Relaxed structures from a DFT study of interstitial H near the interface of SiO2 on Si0.75Ge0.25(001) strained to Si

They can include metastable forms and reference structures, such as a clean host or a free molecule. Learned potentials proposed many of the starting structures, and made any amorphous part.

A periodic cell (Ge20H7O69Si113, net moment 1 μB), relaxed in r2SCAN:
209
Lattice="10.8886 0 0 0 10.8886 0 0.5327 0.1803 30.2467" pbc="T T T"
O 2.827 8.211 0.148
O 8.343 2.723 0.245
Si 4.412 4.129 0.638
Si 1.667 7.117 0.589
Si 3.951 9.331 0.623
Si 1.297 1.296 0.708
Si 9.157 9.118 0.742
Si 7.264 1.58 0.759
Si 9.456 3.795 0.831
Si 7.466 7.394 0.755
Si 2.82 5.429 1.843
Si 5.594 8.218 1.938
Si 2.843 0.056 1.964
Si 8.335 5.54 1.962
Si 0.109 8.218 1.964
Si 5.697 2.786 2.051
Si 8.304 10.864 2.091
Si 0.06 2.625 2.174
Si 4.229 1.42 3.321
Si 1.511 4.087 3.318
Si 4.215 6.791 3.254
Si 1.484 9.572 3.337
Si 7.012 4.169 3.393
Si 9.712 6.822 3.373
Si 6.864 9.567 3.404
Si 9.625 1.294 3.514
Si 2.882 8.189 4.648
Si 2.889 2.776 4.708
Ge 5.545 5.464 4.739
Si 8.309 8.204 4.708
Ge 5.52 0.039 4.786
Si 8.323 2.773 4.774
Ge 0.149 5.427 4.76
Ge 0.136 10.838 4.836
Ge 1.53 1.413 6.148
Ge 1.547 6.853 6.125
Ge 6.954 6.857 6.142
Si 4.164 9.517 6.137
Ge 6.942 1.429 6.171
Si 4.202 4.097 6.153
Si 9.669 4.074 6.177
Si 9.622 9.495 6.187
Si 5.56 2.776 7.546
Si 8.31 5.446 7.52
Si 2.879 5.466 7.536
Si 5.552 8.212 7.526
Si 11.016 8.171 7.529
Si 2.851 10.887 7.53
Si 8.305 10.906 7.541
Si 0.136 2.743 7.555
Si 4.191 1.401 8.862
Si 9.652 1.384 8.917
Si 1.517 4.095 8.889
Si 6.957 4.102 8.903
Si 4.211 6.849 8.91
Si 9.662 6.808 8.876
Si 1.488 9.527 8.893
Si 6.926 9.556 8.888
Si 8.306 8.182 10.21
Si 2.884 2.76 10.255
Si 8.318 2.768 10.29
Ge 11.014 5.431 10.277
Ge 5.574 5.457 10.293
Si 2.857 8.211 10.287
Ge 5.529 10.929 10.259
Ge 11.004 10.87 10.303
Ge 1.544 1.395 11.672
Ge 6.899 1.436 11.683
Si 4.202 4.091 11.688
Si 9.671 4.088 11.71
Ge 1.516 6.81 11.703
Ge 6.985 6.858 11.686
Si 9.605 9.475 11.653
Si 4.176 9.587 11.681
Si 5.569 8.257 12.996
Si 8.215 10.832 12.965
Si 11.057 2.737 13.051
Si 5.543 2.808 13.125
Si 2.898 5.43 13.101
Si 8.342 5.465 13.089
Si 10.944 8.124 13.05
Si 2.87 10.931 13.126
Si 9.603 1.305 14.213
Si 1.427 9.488 14.339
Si 4.271 6.91 14.364
Si 6.896 9.545 14.435
Si 4.228 1.437 14.53
Si 1.56 4.032 14.468
Si 6.961 4.175 14.468
Si 9.637 6.805 14.537
Si 8.315 2.646 15.586
Si 10.882 10.817 15.595
Si 2.837 8.213 15.69
Ge 11.093 5.41 15.843
Ge 5.769 5.769 15.838
Si 8.282 8.255 15.835
Ge 5.611 10.953 15.9
Si 3.097 2.943 15.963
O 0.96 1.071 16.255
Si 7.32 1.23 17.138
Si 4.207 4.637 17.086
Si 1.822 6.638 17.077
Si 3.971 9.667 17.086
Si 9.428 9.813 17.121
O 2.531 2.446 17.48
Ge 6.919 7.213 17.503
Si 0.957 2.011 17.568
O 3.007 5.634 17.622
Si 10.608 3.952 17.657
O 8.388 10.981 17.655
H 3.016 10.588 17.762
H 9.217 3.665 18.036
O 6.805 2.091 18.422
O 5.014 4.066 18.382
O 1.094 7.29 18.386
O 9.991 9.044 18.46
Si 5.319 8.594 18.611
O 0.471 1.08 18.809
H 0.389 4.572 18.834
Si 6.315 3.467 19.118
O 7.541 4.535 19.188
O 9.574 6.488 19.162
Si 10.639 7.726 19.162
Si 8 6.091 19.394
O 5.95 9.86 19.467
O 4.712 7.563 19.748
Si 10.993 1.171 20.383
O 5.854 3.127 20.613
O 9.39 1.105 20.694
O 11.07 8.131 20.668
O 0.693 2.568 20.914
O 4.692 0.793 21.042
O 7.777 6.396 20.989
Si 5.668 10.402 20.972
O 0.768 10.745 21.066
O 3.275 2.955 21.251
Si 4.55 7.674 21.363
Si 4.741 2.351 21.479
O 1.606 4.948 21.638
O 7.082 10.857 21.581
O 3.031 7.265 21.742
Si 10.976 9.401 21.667
Si 8.639 0.225 21.845
Si 1.799 3.329 21.805
O 4.944 9.194 21.788
O 9.398 9.686 21.925
O 5.514 6.658 22.157
Si 7.018 6.137 22.406
Si 2.348 6.05 22.564
O 7.019 4.572 22.853
O 5.242 2.546 23.009
O 0.828 9.097 23.058
O 8.772 0.989 23.256
O 1.541 2.815 23.313
O 3.51 5.23 23.34
O 7.653 6.994 23.627
O 1.364 6.63 23.701
Si 6.244 3.523 23.829
H 1.999 3.23 24.051
Si 0.669 7.99 24.221
O 10.012 7.676 24.46
Si 8.129 1.224 24.713
O 7.253 2.585 24.671
O 5.385 4.386 24.899
Si 3.957 5.13 24.881
Si 8.565 7.216 24.945
O 7.222 10.819 25.132
O 4.075 6.596 25.54
O 2.788 4.221 25.552
O 1.316 8.526 25.583
O 9.36 1.443 25.737
O 8.683 5.811 25.759
O 7.992 8.391 25.912
O 5.47 8.848 25.936
H 2.778 10.555 26
Si 6.912 9.58 26.143
O 0.777 2.721 26.383
Si 4.574 7.68 26.637
Si 2.137 9.412 26.659
Si 2.055 3.592 26.847
Si 10.18 2.249 26.865
O 9.364 3.613 27.214
Si 8.97 5.19 27.228
O 3.281 8.419 27.28
O 3.124 2.635 27.584
O 6.945 10.214 27.64
O 5.293 4.176 27.655
O 5.435 6.853 27.744
O 1.649 4.813 27.815
O 1.123 9.97 27.793
O 10.192 6.04 27.904
O 5.383 1.469 27.968
O 10.379 1.205 28.095
O 7.618 5.355 28.093
Si 4.578 2.84 28.255
Si 6.032 5.464 28.335
Si 6.17 0.256 28.714
Si 0.589 5.559 28.777
Si 11.043 10.785 28.801
O 9.929 9.768 29.409
O 1.381 6.769 29.501
O 5.121 10.213 29.528
H 7.714 7.343 29.566
O 7.235 0.96 29.697
O 4.433 3.134 29.843
O 10.925 4.485 29.843
O 5.756 5.396 29.938
H 2.349 2.425 29.967
O 0.972 0.361 30.111

A periodic cell (Ge20H7O69Si113, net moment 1 μB), relaxed in r2SCAN:
209
Lattice="10.8886 0 0 0 10.8886 0 0.5327 0.1803 30.2467" pbc="T T T"
O 8.334 2.718 0.237
O 2.821 8.201 0.15
Si 4.406 4.107 0.641
Si 1.663 7.106 0.59
Si 3.933 9.325 0.642
Si 1.291 1.278 0.704
Si 7.26 1.572 0.755
Si 9.448 3.787 0.827
Si 7.462 7.385 0.759
Si 9.152 9.106 0.753
Si 2.823 5.423 1.839
Si 5.593 8.215 1.938
Si 2.835 0.049 1.975
Si 8.335 5.533 1.961
Si 0.111 8.213 1.965
Si 5.7 2.775 2.05
Si 8.309 10.863 2.089
Si 0.061 2.62 2.163
Si 4.235 1.412 3.317
Si 1.516 4.082 3.305
Si 4.22 6.785 3.252
Si 1.484 9.565 3.345
Si 7.017 4.161 3.391
Si 9.718 6.815 3.367
Si 6.869 9.565 3.398
Si 9.634 1.292 3.512
Si 2.896 8.188 4.648
Si 2.903 2.781 4.689
Ge 0.165 5.427 4.748
Ge 5.558 5.465 4.736
Si 8.322 8.205 4.694
Ge 5.534 0.039 4.78
Si 8.338 2.774 4.773
Ge 0.151 10.845 4.839
Ge 1.561 1.425 6.136
Si 4.215 4.093 6.141
Ge 1.561 6.849 6.118
Ge 6.976 6.861 6.13
Si 4.186 9.518 6.131
Ge 6.959 1.426 6.164
Si 9.693 4.08 6.17
Si 9.636 9.494 6.175
Si 0.175 2.759 7.542
Si 5.579 2.778 7.533
Si 2.901 5.466 7.525
Si 8.341 5.46 7.508
Si 0.146 8.177 7.516
Si 5.585 8.219 7.515
Si 2.889 10.906 7.517
Si 8.328 10.905 7.531
Si 4.236 1.401 8.872
Si 9.692 1.393 8.878
Si 1.55 4.106 8.896
Si 6.983 4.109 8.871
Si 9.686 6.823 8.876
Si 4.242 6.851 8.881
Si 1.515 9.55 8.854
Si 6.961 9.556 8.889
Si 8.362 2.777 10.233
Si 2.896 8.242 10.224
Si 8.341 8.194 10.23
Si 2.928 2.767 10.258
Ge 5.615 5.469 10.263
Ge 11.048 5.46 10.276
Ge 5.595 10.938 10.275
Ge 11.034 10.884 10.269
Ge 1.573 1.389 11.651
Ge 7.015 1.442 11.672
Si 4.271 4.101 11.67
Si 9.679 4.097 11.668
Ge 1.556 6.89 11.654
Ge 7.008 6.853 11.688
Si 9.653 9.513 11.653
Si 4.218 9.571 11.651
Si 11.057 2.742 12.991
Si 2.956 5.506 13.002
Si 11.002 8.193 13.045
Si 5.596 8.253 13.003
Si 8.323 10.868 13.023
Si 5.651 2.813 13.084
Si 8.365 5.453 13.085
Si 2.908 10.904 13.083
Si 9.717 1.336 14.315
Si 1.561 4.137 14.263
Si 4.314 1.411 14.393
Si 4.296 6.9 14.377
Si 1.491 9.52 14.394
Si 6.933 9.556 14.419
Si 7.021 4.148 14.509
Si 9.68 6.836 14.466
Si 3.103 2.993 15.531
Si 8.44 2.689 15.733
Ge 11.127 5.434 15.747
Si 2.86 8.176 15.739
Si 11.046 10.89 15.733
Si 8.307 8.23 15.798
Ge 5.718 5.676 15.864
Ge 5.619 10.957 15.875
O 1.17 1.006 16.583
Si 10.136 3.698 16.997
Si 4.099 4.459 17.032
Si 7.336 1.175 17.148
Si 1.815 6.558 17.102
Si 4.017 9.66 17.103
Si 9.466 9.776 17.099
Ge 6.925 7.171 17.474
O 2.965 5.502 17.612
O 8.36 10.877 17.635
Si 0.77 2.088 17.736
H 3.081 10.582 17.802
O 4.938 3.818 18.27
H 9.637 4.173 18.298
O 2.162 2.635 18.373
O 1.077 7.152 18.432
O 10.009 8.954 18.417
O 6.827 1.978 18.479
Si 5.365 8.574 18.623
O 10.792 1.244 18.833
Si 6.257 3.366 19.082
O 7.445 4.477 19.136
O 9.54 6.407 19.19
Si 10.609 7.637 19.157
H 2.363 2.665 19.316
Si 7.953 6.022 19.364
O 5.978 9.809 19.547
O 4.709 7.521 19.719
Si 10.686 1.21 20.434
O 5.725 3.11 20.576
O 11.008 8.088 20.66
O 9.123 1.142 20.868
O 4.59 0.765 20.996
O 0.521 2.541 20.988
O 7.695 6.319 20.958
Si 5.556 10.36 21.017
O 0.533 10.751 20.969
O 3.116 2.887 21.169
Si 4.469 7.625 21.324
Si 4.616 2.323 21.435
O 2.954 7.164 21.646
Si 10.831 9.383 21.608
O 1.482 4.885 21.705
O 4.753 9.164 21.767
O 6.895 10.803 21.794
Si 1.673 3.269 21.851
O 9.237 9.599 21.855
Si 8.472 0.134 21.965
O 5.454 6.664 22.163
Si 6.948 6.097 22.383
Si 2.261 6.023 22.556
O 6.91 4.531 22.823
O 5.083 2.546 22.969
O 0.71 9.144 23.002
O 3.429 5.222 23.341
O 8.751 0.785 23.407
O 1.533 2.715 23.352
O 7.625 6.932 23.6
O 1.305 6.685 23.669
Si 6.133 3.48 23.79
H 1.967 3.165 24.086
Si 0.599 8.046 24.178
O 9.951 7.717 24.454
O 7.154 2.52 24.588
Si 8.028 1.174 24.787
O 5.302 4.337 24.885
Si 3.881 5.095 24.879
Si 8.517 7.2 24.924
O 7.082 10.811 25.222
O 2.709 4.174 25.532
O 1.275 8.607 25.515
O 4.003 6.547 25.562
O 8.686 5.806 25.748
O 9.224 1.463 25.833
O 7.897 8.354 25.889
O 5.375 8.814 25.977
H 2.797 10.559 26.042
Si 6.821 9.533 26.187
O 0.716 2.69 26.415
Si 2.09 9.426 26.646
Si 4.479 7.64 26.662
Si 10.111 2.254 26.92
Si 2.003 3.565 26.855
Si 8.946 5.217 27.235
O 9.332 3.639 27.259
O 3.172 8.373 27.28
O 3.098 2.629 27.585
O 5.281 4.154 27.653
O 6.896 10.141 27.693
O 1.612 4.808 27.799
O 5.34 6.83 27.777
O 1.06 9.992 27.76
O 10.167 6.064 27.918
O 5.364 1.451 27.961
O 7.578 5.406 28.066
O 10.324 1.216 28.15
Si 4.558 2.822 28.252
Si 5.995 5.455 28.337
Si 6.141 0.242 28.731
Si 0.568 5.561 28.776
Si 11.01 10.783 28.812
O 9.911 9.752 29.417
O 1.376 6.758 29.502
H 7.714 7.337 29.569
O 5.075 10.232 29.552
O 7.218 0.953 29.695
O 4.42 3.117 29.842
O 10.911 4.479 29.834
O 5.756 5.37 29.942
H 2.342 2.397 29.953
O 0.969 0.335 30.111

A periodic cell (Ge20H7O69Si113, net moment 1 μB), relaxed in r2SCAN:
209
Lattice="10.8886 0 0 0 10.8886 0 0.5327 0.1803 30.2467" pbc="T T T"
O 2.826 8.212 0.143
O 8.34 2.724 0.245
Si 4.421 4.127 0.646
Si 1.669 7.118 0.596
Si 3.947 9.332 0.632
Si 1.3 1.301 0.717
Si 7.266 1.58 0.769
Si 9.453 3.794 0.84
Si 7.47 7.394 0.768
Si 9.159 9.118 0.757
Si 2.827 5.43 1.846
Si 5.594 8.22 1.945
Si 2.842 0.054 1.973
Si 8.337 5.539 1.974
Si 0.112 8.218 1.973
Si 5.7 2.784 2.062
Si 8.307 10.865 2.101
Si 0.059 2.625 2.18
Si 4.229 1.42 3.328
Si 1.517 4.087 3.318
Si 4.217 6.793 3.261
Si 1.487 9.57 3.348
Si 7.017 4.168 3.405
Si 9.716 6.822 3.381
Si 6.867 9.567 3.411
Si 9.626 1.297 3.525
Si 2.892 2.779 4.708
Ge 5.547 5.465 4.746
Si 2.885 8.188 4.654
Si 8.313 8.205 4.708
Ge 5.521 0.036 4.791
Si 8.325 2.774 4.784
Ge 0.154 5.423 4.762
Ge 0.139 10.839 4.844
Ge 1.551 6.85 6.133
Ge 6.962 6.861 6.15
Si 4.166 9.514 6.143
Ge 1.538 1.416 6.155
Ge 6.944 1.427 6.18
Si 4.204 4.095 6.158
Si 9.676 4.074 6.185
Si 9.623 9.493 6.192
Si 8.317 5.443 7.523
Si 2.883 5.46 7.543
Si 5.554 8.211 7.531
Si 11.013 8.168 7.53
Si 2.858 10.885 7.532
Si 8.305 10.899 7.546
Si 0.137 2.741 7.56
Si 5.556 2.773 7.551
Si 4.196 1.394 8.873
Si 9.646 1.388 8.915
Si 1.526 4.084 8.894
Si 6.964 4.095 8.898
Si 9.66 6.809 8.883
Si 4.214 6.85 8.911
Si 1.491 9.526 8.883
Si 6.93 9.55 8.897
Si 8.305 8.177 10.215
Si 2.888 2.749 10.263
Si 8.309 2.759 10.285
Ge 5.579 5.448 10.283
Ge 11.012 5.417 10.266
Si 2.86 8.22 10.268
Ge 5.535 10.924 10.27
Ge 10.996 10.864 10.287
Si 9.597 9.481 11.647
Ge 1.536 1.382 11.671
Ge 6.906 1.431 11.71
Si 4.224 4.073 11.683
Si 9.664 4.075 11.697
Ge 1.524 6.813 11.672
Ge 6.985 6.845 11.694
Si 4.167 9.587 11.683
Si 11.029 2.72 13.034
Si 2.916 5.429 13.048
Si 10.935 8.119 13
Si 5.556 8.25 12.988
Si 8.235 10.825 12.986
Si 8.347 5.439 13.085
Si 2.864 10.92 13.129
Si 5.528 2.796 13.153
Si 9.612 1.292 14.254
Si 4.263 6.886 14.349
Si 1.413 9.454 14.302
Si 1.56 4.058 14.379
Si 6.881 9.534 14.423
Si 6.992 4.13 14.48
Si 9.642 6.825 14.492
Si 4.18 1.446 14.558
Si 10.9 10.763 15.59
Si 8.371 2.65 15.695
Si 2.82 8.188 15.665
Ge 11.067 5.375 15.789
Ge 5.805 5.768 15.805
Si 8.272 8.235 15.806
Si 2.98 2.978 15.939
Ge 5.577 10.932 15.889
O 1.079 0.898 16.32
Si 10.058 3.608 16.999
Si 4.298 4.548 17.007
Si 1.727 6.649 17.041
Si 7.295 1.162 17.147
Si 3.956 9.632 17.081
Si 9.419 9.77 17.097
Si 0.798 2.01 17.463
O 2.293 2.672 17.463
Ge 6.947 7.177 17.508
O 8.365 10.911 17.665
O 3.08 5.677 17.757
H 3.02 10.525 17.819
O 5.02 4.006 18.357
H 9.638 4.002 18.355
O 1.11 7.225 18.431
O 9.996 8.976 18.425
O 6.788 2.014 18.452
H 3.427 6.104 18.571
Si 5.321 8.551 18.581
O 11.213 1.21 18.789
Si 6.322 3.404 19.123
O 7.543 4.474 19.18
O 9.599 6.418 19.184
Si 10.625 7.683 19.174
Si 8.017 6.029 19.392
O 5.933 9.799 19.469
O 4.629 7.503 19.691
Si 10.908 1.214 20.371
O 5.811 3.11 20.608
O 9.314 1.133 20.713
O 11.056 8.124 20.665
O 0.638 2.58 20.942
O 4.658 0.767 21.019
O 7.777 6.34 20.982
Si 5.632 10.372 20.96
O 0.701 10.76 20.987
O 3.236 2.93 21.252
Si 4.513 7.634 21.328
Si 4.704 2.322 21.477
O 1.579 4.932 21.648
Si 10.943 9.42 21.633
O 7.033 10.829 21.593
O 2.998 7.224 21.698
O 4.892 9.154 21.748
Si 1.766 3.312 21.826
Si 8.589 0.216 21.853
O 9.361 9.682 21.886
O 5.498 6.624 22.097
Si 6.999 6.103 22.394
Si 2.311 6.043 22.571
O 6.981 4.542 22.843
O 5.21 2.514 23.003
O 0.805 9.136 23.025
O 8.738 0.955 23.271
O 1.527 2.8 23.333
O 3.478 5.242 23.35
O 7.619 6.969 23.614
O 1.326 6.664 23.679
Si 6.21 3.496 23.828
H 1.979 3.213 24.077
Si 0.632 8.031 24.193
O 9.97 7.722 24.406
Si 8.103 1.209 24.731
O 7.223 2.567 24.668
O 5.351 4.365 24.888
Si 3.93 5.122 24.892
Si 8.545 7.217 24.925
O 7.194 10.809 25.148
O 4.061 6.585 25.546
O 2.758 4.211 25.551
O 1.28 8.561 25.554
O 9.34 1.446 25.74
O 8.711 5.817 25.735
O 7.957 8.376 25.9
O 5.439 8.846 25.953
H 2.773 10.556 25.998
Si 6.886 9.569 26.16
O 0.764 2.711 26.397
Si 2.109 9.422 26.65
Si 4.542 7.675 26.651
Si 10.161 2.251 26.874
Si 2.042 3.584 26.862
O 9.349 3.621 27.204
Si 8.97 5.202 27.217
O 3.234 8.406 27.266
O 3.126 2.634 27.585
O 5.29 4.176 27.65
O 6.937 10.202 27.654
O 1.642 4.811 27.821
O 5.399 6.853 27.76
O 1.094 9.985 27.774
O 10.193 6.045 27.898
O 5.386 1.469 27.966
O 10.348 1.208 28.103
O 7.606 5.385 28.054
Si 4.581 2.839 28.258
Si 6.024 5.467 28.335
Si 6.165 0.256 28.727
Si 0.583 5.561 28.785
Si 11.03 10.793 28.807
O 9.928 9.771 29.42
O 1.379 6.769 29.505
O 5.11 10.217 29.533
H 7.722 7.34 29.578
O 7.233 0.96 29.704
O 4.441 3.135 29.844
O 10.911 4.486 29.84
O 5.773 5.386 29.938
H 2.358 2.438 29.986
O 0.983 0.375 30.095

A periodic cell (Ge20H7O69Si113, charge -1), relaxed in r2SCAN:
209
Lattice="10.8886 0 0 0 10.8886 0 0.5327 0.1803 30.2467" pbc="T T T"
O 2.825 8.208 0.14
O 8.339 2.719 0.24
Si 4.41 4.131 0.626
Si 1.667 7.114 0.588
Si 3.945 9.331 0.62
Si 1.286 1.301 0.7
Si 9.151 9.116 0.738
Si 7.258 1.578 0.755
Si 9.449 3.792 0.833
Si 7.463 7.39 0.751
Si 2.822 5.427 1.838
Si 5.592 8.216 1.933
Si 2.831 0.053 1.955
Si 5.689 2.782 2.042
Si 8.33 5.537 1.962
Si 0.105 8.215 1.956
Si 8.3 10.861 2.086
Si 0.058 2.625 2.174
Si 4.217 6.786 3.249
Si 4.224 1.413 3.314
Si 1.515 4.084 3.314
Si 1.481 9.565 3.332
Si 7.009 4.16 3.389
Si 9.713 6.816 3.369
Si 6.864 9.561 3.402
Si 9.625 1.287 3.509
Si 2.883 8.183 4.64
Si 2.889 2.769 4.704
Ge 5.545 5.456 4.736
Si 8.309 8.196 4.705
Ge 5.519 0.033 4.782
Si 8.322 2.763 4.769
Ge 0.155 5.424 4.757
Ge 0.137 10.83 4.832
Ge 1.534 1.402 6.144
Ge 1.556 6.848 6.124
Ge 6.959 6.846 6.14
Si 4.167 9.505 6.131
Ge 6.945 1.418 6.171
Si 4.205 4.086 6.151
Si 9.675 4.064 6.169
Si 9.626 9.484 6.185
Si 0.139 2.732 7.549
Si 5.563 2.764 7.546
Si 8.318 5.432 7.514
Si 2.888 5.458 7.535
Si 0.132 8.162 7.529
Si 5.556 8.199 7.521
Si 2.857 10.876 7.525
Si 8.309 10.892 7.541
Si 4.2 1.381 8.863
Si 9.656 1.373 8.915
Si 1.527 4.081 8.878
Si 6.967 4.088 8.899
Si 4.227 6.834 8.914
Si 9.669 6.791 8.871
Si 1.494 9.521 8.89
Si 6.931 9.537 8.886
Si 2.893 2.748 10.248
Si 8.309 8.158 10.208
Si 8.316 2.747 10.293
Ge 5.601 5.443 10.301
Ge 11.023 5.41 10.266
Si 2.868 8.204 10.277
Ge 5.54 10.909 10.263
Ge 11.013 10.869 10.302
Si 9.609 9.462 11.634
Ge 1.559 1.391 11.676
Ge 6.907 1.411 11.701
Si 4.228 4.062 11.68
Si 9.679 4.066 11.701
Ge 1.528 6.796 11.676
Ge 7.008 6.839 11.715
Si 4.19 9.568 11.687
Si 10.968 8.13 13.009
Si 5.562 8.222 13.015
Si 8.234 10.803 12.978
Si 11.059 2.728 13.053
Si 2.946 5.441 13.057
Si 8.381 5.434 13.11
Si 2.874 10.911 13.123
Si 5.54 2.775 13.152
Si 9.626 1.264 14.23
Si 1.501 9.41 14.311
Si 1.589 4.077 14.402
Si 4.219 6.933 14.393
Si 6.888 9.523 14.442
Si 6.982 4.131 14.478
Si 9.706 6.809 14.519
Si 4.21 1.397 14.57
Si 10.938 10.722 15.55
Si 8.331 2.591 15.653
Ge 11.151 5.416 15.842
Ge 5.771 5.754 15.796
Si 2.606 7.953 15.754
Si 8.293 8.201 15.807
Si 3.045 2.977 15.926
Ge 5.545 10.853 15.952
O 1.086 0.872 16.288
Si 10.027 3.576 16.871
Si 3.847 9.467 17.001
Si 7.305 1.111 17.146
Si 4.273 4.58 17.069
Si 9.464 9.733 17.075
Si 0.787 2.013 17.399
O 2.291 2.652 17.407
Ge 6.931 7.172 17.489
O 8.406 10.874 17.629
O 3.178 5.599 17.749
Si 1.557 5.825 17.805
H 2.994 10.434 17.757
H 9.59 3.958 18.228
O 5.124 3.892 18.277
O 10.051 8.977 18.417
O 6.908 1.963 18.492
O 1.148 7.203 18.59
Si 5.284 8.555 18.557
H 1.077 4.739 18.698
O 11.218 1.239 18.753
Si 6.396 3.368 19.102
O 7.596 4.464 19.188
O 9.59 6.447 19.218
Si 10.642 7.698 19.222
Si 8.011 6.036 19.374
O 5.852 9.88 19.393
O 4.776 7.529 19.758
Si 10.916 1.284 20.328
O 5.866 3.114 20.599
O 9.323 1.235 20.69
O 10.983 8.187 20.731
O 0.664 2.65 20.882
Si 5.607 10.442 20.892
O 4.612 0.823 21.005
O 7.728 6.356 20.965
O 0.681 10.831 20.984
O 3.264 3.039 21.211
Si 4.71 2.379 21.442
Si 4.569 7.701 21.352
O 7.019 10.938 21.483
O 1.579 5.02 21.613
Si 10.904 9.511 21.646
O 3.036 7.319 21.712
Si 8.558 0.329 21.802
Si 1.781 3.399 21.76
O 4.938 9.233 21.755
O 9.329 9.8 21.912
O 5.508 6.709 22.214
Si 7.006 6.142 22.398
Si 2.316 6.128 22.529
O 6.981 4.584 22.871
O 5.19 2.568 22.986
O 0.766 9.246 23.048
O 8.65 1.075 23.228
O 1.532 2.873 23.269
O 3.448 5.298 23.337
O 1.321 6.748 23.635
O 7.703 6.994 23.593
Si 6.179 3.54 23.826
H 1.992 3.288 24.006
Si 0.655 8.11 24.184
O 10.012 7.786 24.498
Si 8.057 1.26 24.707
O 7.156 2.604 24.714
O 5.316 4.413 24.884
Si 3.897 5.168 24.869
Si 8.575 7.248 24.928
O 7.185 10.829 25.127
O 2.73 4.246 25.531
O 1.362 8.624 25.527
O 4.019 6.618 25.558
O 9.312 1.478 25.709
O 8.721 5.842 25.739
O 7.942 8.391 25.9
O 5.429 8.866 25.94
Si 6.878 9.59 26.135
H 2.818 10.625 26.071
O 0.753 2.712 26.377
Si 4.537 7.699 26.648
Si 2.141 9.466 26.663
Si 10.144 2.26 26.846
Si 2.027 3.594 26.83
O 9.351 3.636 27.201
Si 8.967 5.216 27.211
O 3.253 8.445 27.298
O 3.118 2.647 27.552
O 5.288 4.184 27.639
O 6.927 10.22 27.633
O 5.402 6.866 27.747
O 1.625 4.806 27.81
O 1.089 9.994 27.775
O 10.181 6.054 27.915
O 5.368 1.476 27.961
O 10.325 1.207 28.072
O 7.601 5.389 28.05
Si 4.566 2.851 28.236
Si 6.019 5.476 28.319
Si 6.155 0.263 28.71
Si 0.578 5.559 28.78
Si 11.009 10.801 28.788
O 9.911 9.772 29.402
O 1.383 6.762 29.497
O 5.109 10.219 29.523
H 7.716 7.338 29.562
O 7.225 0.966 29.687
O 4.418 3.148 29.823
O 10.915 4.482 29.841
O 5.762 5.394 29.924
H 2.349 2.428 29.962
O 0.943 0.39 30.089
